Relaxed surfaces of CdSnO3 (R3c)

Miller indices refer to the conventional cell with roughly a = 5.5 Å, c = 14.4 Å. A slab's termination, or an adsorbate's site, needn't be the most stable one. Unless it was free, the lattice is the bulk crystal's, which may come from another functional.

A (11-20) slab (8 Cd, 24 O and 8 Sn atoms), relaxed in r2SCAN:
40
Lattice="5.6624 0 0 0.2593 7.9115 0 0 0 24.9547" pbc="T T F"
O 1.543 1.866 7.397
O 3.608 6.077 7.467
O 4.989 3.72 7.782
Cd 2.717 3.713 8.031
Cd 2.679 7.877 8.142
Sn 5.284 5.667 8.425
Sn 5.533 1.878 8.455
O 5.873 7.666 8.619
O 3.653 1.852 9.277
O 1.42 5.065 9.31
O 0.76 2.04 10.248
O 4.423 5.362 10.204
O 2.564 7.604 10.462
Cd 5.834 7.745 10.983
Sn 2.625 1.645 11.094
Sn 2.638 5.661 11.056
Cd 5.699 3.87 11.188
O 2.587 3.641 11.594
O 0.866 5.95 12.086
O 4.282 1.146 12.168
O 1.451 1.146 12.787
O 3.697 5.95 12.868
O 5.418 3.641 13.361
Cd 2.868 3.87 13.767
Sn 5.456 1.645 13.861
Sn 5.47 5.661 13.899
Cd 3.003 7.745 13.971
O 5.395 7.604 14.492
O 3.591 2.04 14.707
O 1.592 5.362 14.751
O 4.252 5.065 15.645
O 0.822 1.852 15.678
O 3.042 7.666 16.336
Sn 2.702 1.878 16.5
Sn 2.453 5.667 16.529
Cd 5.51 7.877 16.813
Cd 5.548 3.713 16.923
O 2.158 3.72 17.173
O 0.777 6.077 17.488
O 4.374 1.866 17.558

A (01-12) slab (6 Cd, 18 O and 6 Sn atoms), relaxed in r2SCAN with the first 10 atoms held:
30
Lattice="5.5313 0 0 0 5.6624 0 0 0 24.6182" pbc="T T F"
O 0.599 2.475 11.146
O 2.167 5.306 11.146
Cd 0 0.033 11.334
Cd 2.766 2.865 11.334
O 3.905 1.471 12.616
O 4.392 4.302 12.616
Sn 0 2.682 13.143
Sn 2.766 5.514 13.143
O 1.028 0.886 13.472
O 1.738 3.717 13.472
O 4.956 2.193 7.23
O 3.341 5.024 7.23
Cd 5.403 0.028 7.435
Cd 2.894 2.859 7.435
O 1.683 1.41 8.628
O 1.082 4.242 8.628
Sn 5.527 2.574 9.151
Sn 2.77 5.405 9.151
O 4.475 0.795 9.613
O 3.822 3.626 9.613
O 4.901 2.631 15.105
O 3.396 5.462 15.105
Cd 0.063 0.121 15.296
Cd 2.703 2.952 15.296
O 1.596 1.578 16.709
O 1.17 4.409 16.709
Sn 5.421 2.81 17.046
Sn 2.876 5.641 17.046
O 4.499 1.072 17.519
O 3.798 3.903 17.519

A (10-14) slab (8 Cd, 24 O and 8 Sn atoms), relaxed in r2SCAN with the first 16 atoms held:
40
Lattice="5.5313 0 0 0 7.9157 0 0 0 25.0861" pbc="T T F"
Cd 0 3.889 10.802
Cd 0 7.847 10.802
Sn 2.766 1.733 11.043
Sn 2.766 5.691 11.043
O 2.167 3.688 11.185
O 3.364 7.646 11.185
O 1.139 1.167 12.237
O 4.392 5.124 12.237
O 3.794 2.004 12.849
O 1.738 5.961 12.849
Cd 2.766 3.796 13.632
Cd 2.766 7.754 13.632
Sn 0 1.641 13.873
Sn 0 5.598 13.873
O 0.599 3.595 14.015
O 4.932 7.553 14.015
O 3.7 2.129 7.198
O 1.832 6.087 7.198
Cd 2.764 0.055 7.753
Cd 2.767 4.013 7.753
O 0.562 3.762 8.055
O 4.969 7.72 8.055
Sn 5.369 1.86 8.261
Sn 0.162 5.817 8.261
O 1.584 1.267 9.249
O 3.947 5.225 9.249
O 4.514 2.088 10.055
O 1.017 6.046 10.055
O 1.691 1.206 14.858
O 3.84 5.164 14.858
O 4.383 2.04 15.673
O 1.148 5.998 15.673
Sn 2.61 1.567 16.578
Sn 2.921 5.525 16.578
O 2.264 3.605 16.905
O 3.267 7.563 16.905
Cd 0.041 3.448 16.961
Cd 5.49 7.406 16.961
O 0.925 1.32 17.625
O 4.607 5.278 17.625

A (01-15) slab (20 Cd, 60 O and 20 Sn atoms), relaxed in r2SCAN with the first 38 atoms held:
100
Lattice="9.6568 0 0 -3.1682 10.5992 0 0 0 26.4846" pbc="T T F"
O 1.4 1.491 11.035
O -0.184 6.791 11.035
Cd 6.736 2.014 11.158
Cd 5.152 7.313 11.158
Sn 3.385 1.012 11.505
Sn 1.801 6.311 11.505
O 5.33 0.405 11.721
O 3.746 5.704 11.721
O -0.9 3.243 12.032
O -2.484 8.542 12.032
O 3.649 2.904 12.245
O 2.065 8.204 12.245
Cd 0.324 0.097 12.369
Cd -1.261 5.396 12.369
Sn 5.045 4.395 12.716
Sn 3.461 9.694 12.716
O 7.922 0.67 12.932
O 6.338 5.97 12.932
O 2.687 0.178 13.242
O 1.103 5.478 13.242
O 6.304 2.957 13.456
O 4.72 8.257 13.456
Cd 1.984 3.48 13.579
Cd 0.4 8.779 13.579
Sn 8.289 2.478 13.926
Sn 6.705 7.777 13.926
O 0.578 1.871 14.142
O -1.006 7.17 14.142
O 4.004 4.709 14.453
O 2.42 10.008 14.453
O -1.103 4.37 14.666
O -2.688 9.67 14.666
Cd 5.228 1.563 14.79
Cd 3.644 6.862 14.79
Sn 1.877 0.561 15.137
Sn 0.293 5.861 15.137
O 3.17 2.136 15.353
O 1.586 7.436 15.353
O 3.537 0.782 7.025
O 1.874 6.144 7.026
O 7.434 5.616 7.32
Cd 6.879 7.697 7.605
Cd 8.428 2.7 7.682
O 6.306 2.942 7.868
O 4.696 8.283 7.909
Sn 5.02 1.448 8.008
Sn 3.375 6.761 8.025
Cd 0.004 5.957 8.126
O 0.76 2.462 8.348
O -0.708 8.021 8.421
Cd 1.944 0.589 8.507
O 4.582 5.26 8.526
O 3.006 10.478 8.494
Sn 6.575 4.881 8.987
O -2.811 9.647 9.025
Sn 4.894 10.049 9.13
O -1.132 4.268 9.364
O 8.294 1.38 9.742
O 3.968 1.83 9.67
O 2.462 7.185 9.734
O 6.762 6.767 9.856
Cd 3.526 3.966 9.994
Cd 1.802 9.219 9.965
Sn 0.189 2.947 10.279
Sn -1.418 8.203 10.278
O 1.494 4.501 10.509
O -0.204 9.877 10.46
O 5.86 4.017 10.75
O 4.275 9.29 10.846
O 7.588 1.523 15.6
Cd 5.099 10.05 15.609
O 5.931 6.971 15.66
Cd 6.74 4.991 15.761
O 1.522 4.419 15.902
O -0.041 9.863 16.049
Sn 3.55 3.934 16.403
Sn 1.944 9.188 16.461
O 5.593 3.308 16.588
O 3.878 8.622 16.555
O -0.906 6.267 16.746
O 0.765 1.035 16.835
O 3.773 5.814 17.036
O 5.382 0.581 17.241
Sn 6.9 1.947 17.437
Cd -0.979 8.427 17.56
Cd 0.793 3.23 17.655
Sn 5.108 7.24 17.718
O 6.498 8.787 17.722
O 8.202 3.429 17.901
Cd 3.37 0.916 18.136
O 2.923 3.025 18.076
O 1.112 8.418 18.096
Sn 0.12 0.026 18.446
Sn -1.306 5.349 18.474
O 6.517 5.91 18.51
O 7.965 0.706 18.618
Cd 2.178 6.578 18.8
O 0.5 5.162 19.14
O -1.301 10.399 19.237
O 4.028 7.441 19.316
